Relaxed surfaces of Sc2ZrN3 (Immm)

Miller indices refer to the conventional cell with roughly a = 3.2 Å, b = 4.6 Å, c = 9.6 Å. A slab's termination, or an adsorbate's site, needn't be the most stable one. Unless it was free, the lattice is the bulk crystal's, which may come from another functional.

A (103) slab with O added as an adsorbate (24 N, 1 O, 16 Sc and 8 Zr atoms), relaxed in RPBE with the first 24 atoms held:
49
Lattice="2.2796 6.8545 0 -9.1184 0 0 0 0 21.8709" pbc="T T F"
N -6.839 2.304 6.271
Sc -4.559 2.268 6.337
N -2.28 2.304 6.271
Sc 0 2.268 6.337
N -4.559 4.565 6.264
N 0 4.565 6.264
N -6.839 6.827 6.264
N -2.28 6.827 6.264
Sc -6.839 0.003 6.351
Sc -2.28 0.003 6.351
Zr -6.839 4.58 6.366
Zr -2.28 4.58 6.366
N -4.559 2.28 8.52
N 0 2.28 8.52
N -6.839 4.573 8.494
N -2.28 4.573 8.494
N -4.559 6.852 8.515
N 0 6.852 8.515
Sc -4.559 0.002 8.554
Sc 0 0.002 8.554
Zr -6.839 2.266 8.562
Zr -2.28 2.266 8.562
Sc -4.559 4.583 8.57
Sc 0 4.583 8.57
N 0 4.594 10.749
Zr -6.845 0.01 10.825
Sc -4.554 2.283 10.825
N -6.846 2.283 10.861
N -2.273 2.281 10.851
Sc -0.005 2.334 10.872
Sc -6.886 4.558 10.86
N -4.56 4.571 10.879
Sc -2.233 4.565 10.86
N -2.277 6.848 10.868
Zr 0.005 6.805 10.873
N 2.277 6.848 10.866
Zr -4.563 4.545 13.026
Sc -4.566 0.02 13.068
N -2.284 0.04 13.051
Sc 0.006 0.037 13.076
Sc -6.844 2.285 13.053
N -4.563 2.306 13.09
Sc -2.274 2.278 13.059
N 0.004 2.254 13.087
N -6.781 4.562 13.091
N -2.336 4.57 13.087
N -4.555 6.841 13.071
Zr 0.002 4.558 13.605
O 0 4.608 15.398

A (103) slab with O added as an adsorbate (24 N, 1 O, 16 Sc and 8 Zr atoms), relaxed in RPBE with the first 24 atoms held:
49
Lattice="2.2796 6.8545 0 -9.1184 0 0 0 0 21.8709" pbc="T T F"
N -6.839 2.304 6.271
Sc -4.559 2.268 6.337
N -2.28 2.304 6.271
Sc 0 2.268 6.337
N -4.559 4.565 6.264
N 0 4.565 6.264
N -6.839 6.827 6.264
N -2.28 6.827 6.264
Sc -6.839 0.003 6.351
Sc -2.28 0.003 6.351
Zr -6.839 4.58 6.366
Zr -2.28 4.58 6.366
N -4.559 2.28 8.52
N 0 2.28 8.52
N -6.839 4.573 8.494
N -2.28 4.573 8.494
N -4.559 6.852 8.515
N 0 6.852 8.515
Sc -4.559 0.002 8.554
Sc 0 0.002 8.554
Zr -6.839 2.266 8.562
Zr -2.28 2.266 8.562
Sc -4.559 4.583 8.57
Sc 0 4.583 8.57
Zr -6.886 0.001 10.846
Sc -4.557 2.278 10.803
N -2.263 2.3 10.841
Sc -6.865 4.559 10.838
Sc -2.235 4.575 10.837
N 2.268 6.845 10.838
N -2.297 6.853 10.842
N -6.858 2.254 10.852
Sc -0.004 2.296 10.885
N -4.542 4.567 10.862
N 0.012 4.585 10.872
Zr 0.036 6.834 10.861
N -2.39 0.136 12.944
Sc -4.565 0.036 13.032
Sc -6.85 2.26 13.036
Sc -2.271 2.306 13.032
N -6.711 4.458 12.953
Zr -4.563 4.529 12.997
N -4.561 2.308 13.082
N -2.259 4.59 13.122
N -4.582 6.81 13.095
N -0.001 2.336 13.177
Zr 0.063 4.602 13.347
Sc 2.151 6.735 13.409
O 1.014 5.594 14.759

A (103) slab (24 N, 16 Sc and 8 Zr atoms), relaxed in RPBE with the first 24 atoms held:
48
Lattice="2.2796 6.8545 0 -9.1184 0 0 0 0 21.8709" pbc="T T F"
N -6.839 2.304 6.271
Sc -4.559 2.268 6.337
N -2.28 2.304 6.271
Sc 0 2.268 6.337
N -4.559 4.565 6.264
N 0 4.565 6.264
N -6.839 6.827 6.264
N -2.28 6.827 6.264
Sc -6.839 0.003 6.351
Sc -2.28 0.003 6.351
Zr -6.839 4.58 6.366
Zr -2.28 4.58 6.366
N -4.559 2.28 8.52
N 0 2.28 8.52
N -6.839 4.573 8.494
N -2.28 4.573 8.494
N -4.559 6.852 8.515
N 0 6.852 8.515
Sc -4.559 0.002 8.554
Sc 0 0.002 8.554
Zr -6.839 2.266 8.562
Zr -2.28 2.266 8.562
Sc -4.559 4.583 8.57
Sc 0 4.583 8.57
Zr -6.839 0.014 10.815
Zr -2.28 0.014 10.816
Sc -4.559 2.282 10.82
Sc 0 2.282 10.821
Sc -6.839 4.558 10.806
Sc -2.28 4.558 10.806
N -4.559 0.003 10.852
N 0 0.003 10.852
N -6.839 2.284 10.853
N -2.28 2.284 10.854
N -4.559 4.567 10.877
N 0 4.566 10.878
Sc -4.559 0.014 13.035
Sc 0 0.015 13.035
Sc -6.838 2.282 13.023
Sc -2.28 2.282 13.023
Zr -4.559 4.555 13.008
Zr 0 4.555 13.008
N -4.559 2.311 13.108
N 0 2.311 13.108
N -6.839 4.572 13.113
N -2.28 4.571 13.112
N -4.559 6.834 13.098
N 0 6.834 13.098

A (010) slab with O added as an adsorbate (24 N, 1 O, 16 Sc and 8 Zr atoms), relaxed in RPBE with the first 24 atoms held:
49
Lattice="6.4626 0 0 0 9.6934 0 0 0 21.8388" pbc="T T F"
N 1.616 1.585 6.243
N 4.847 1.585 6.243
N 1.616 8.109 6.243
N 4.847 8.109 6.243
Sc 0 3.241 6.327
Sc 3.231 3.241 6.327
N 1.616 4.847 6.286
N 4.847 4.847 6.286
Sc 0 6.452 6.327
Sc 3.231 6.452 6.327
Zr 0 0 6.37
Zr 3.231 0 6.37
N 0 0 8.483
N 3.231 0 8.483
Sc 1.616 1.647 8.548
Sc 4.847 1.647 8.548
N 0 3.23 8.503
N 3.231 3.23 8.503
Zr 1.616 4.847 8.545
Zr 4.847 4.847 8.545
N 0 6.463 8.503
N 3.231 6.463 8.503
Sc 1.616 8.047 8.548
Sc 4.847 8.047 8.548
N 1.616 4.847 10.709
Zr 0.004 0 10.813
Zr 3.228 0 10.813
N 4.847 1.607 10.828
Sc 0.035 3.245 10.847
Sc 3.197 3.245 10.847
Sc 0.035 6.449 10.847
Sc 3.197 6.449 10.847
N 4.847 8.086 10.828
N 1.616 1.619 10.853
N 4.847 4.847 10.877
N 1.616 8.074 10.853
N 0.01 0 13.031
N 3.221 0 13.031
Sc 1.616 1.606 13.046
Sc 4.847 1.629 13.034
Zr 4.847 4.847 13.016
Sc 1.616 8.088 13.046
Sc 4.847 8.065 13.034
N 3.274 3.228 13.067
N 6.42 3.228 13.068
N 3.274 6.465 13.067
N 6.42 6.466 13.067
Zr 1.617 4.847 13.596
O 1.618 4.849 15.389

A (010) slab with O added as an adsorbate (24 N, 1 O, 16 Sc and 8 Zr atoms), relaxed in RPBE with the first 24 atoms held:
49
Lattice="6.4626 0 0 0 9.6934 0 0 0 21.8388" pbc="T T F"
N 1.616 1.585 6.243
N 4.847 1.585 6.243
N 1.616 8.109 6.243
N 4.847 8.109 6.243
Sc 0 3.241 6.327
Sc 3.231 3.241 6.327
N 1.616 4.847 6.286
N 4.847 4.847 6.286
Sc 0 6.452 6.327
Sc 3.231 6.452 6.327
Zr 0 0 6.37
Zr 3.231 0 6.37
N 0 0 8.483
N 3.231 0 8.483
Sc 1.616 1.647 8.548
Sc 4.847 1.647 8.548
N 0 3.23 8.503
N 3.231 3.23 8.503
Zr 1.616 4.847 8.545
Zr 4.847 4.847 8.545
N 0 6.463 8.503
N 3.231 6.463 8.503
Sc 1.616 8.047 8.548
Sc 4.847 8.047 8.548
Zr 0 0 10.763
Zr 3.231 0 10.807
N 1.629 1.603 10.811
N 4.834 1.603 10.811
Sc 0 3.245 10.83
Sc 0 6.449 10.83
N 1.629 8.09 10.811
N 4.834 8.09 10.811
Sc 3.231 3.263 10.863
N 1.616 4.847 10.873
N 4.847 4.847 10.873
Sc 3.231 6.43 10.863
N 0 3.063 12.91
N 0 6.631 12.91
N 0 0 13.013
N 3.231 0 13.002
Sc 1.596 1.601 12.998
Sc 4.867 1.601 12.998
Sc 1.596 8.092 12.998
Sc 4.867 8.092 12.998
N 3.231 3.283 13.157
N 3.231 6.41 13.157
Zr 1.524 4.847 13.293
Zr 4.939 4.847 13.293
O 0 4.847 14.687

A (010) slab (24 N, 16 Sc and 8 Zr atoms), relaxed in RPBE with the first 24 atoms held:
48
Lattice="6.4626 0 0 0 9.6934 0 0 0 21.8388" pbc="T T F"
N 1.616 1.585 6.243
N 4.847 1.585 6.243
N 1.616 8.109 6.243
N 4.847 8.109 6.243
Sc 0 3.241 6.327
Sc 3.231 3.241 6.327
N 1.616 4.847 6.286
N 4.847 4.847 6.286
Sc 0 6.452 6.327
Sc 3.231 6.452 6.327
Zr 0 0 6.37
Zr 3.231 0 6.37
N 0 0 8.483
N 3.231 0 8.483
Sc 1.616 1.647 8.548
Sc 4.847 1.647 8.548
N 0 3.23 8.503
N 3.231 3.23 8.503
Zr 1.616 4.847 8.545
Zr 4.847 4.847 8.545
N 0 6.463 8.503
N 3.231 6.463 8.503
Sc 1.616 8.047 8.548
Sc 4.847 8.047 8.548
Zr 0 0 10.794
Zr 3.231 0 10.794
N 1.616 1.615 10.836
N 4.847 1.615 10.836
Sc 0 3.205 10.792
Sc 3.231 3.205 10.792
Sc 0 6.489 10.792
Sc 3.231 6.489 10.792
N 1.616 8.079 10.836
N 4.847 8.079 10.835
N 1.616 4.847 10.859
N 4.847 4.847 10.858
Sc 1.616 1.606 13.014
Sc 4.847 1.606 13.013
Zr 1.617 4.847 12.973
Zr 4.847 4.847 12.971
Sc 1.616 8.088 13.014
Sc 4.847 8.087 13.013
N 0 0 13.055
N 3.231 0 13.055
N 0 3.26 13.1
N 3.232 3.26 13.1
N 0 6.433 13.1
N 3.232 6.433 13.1
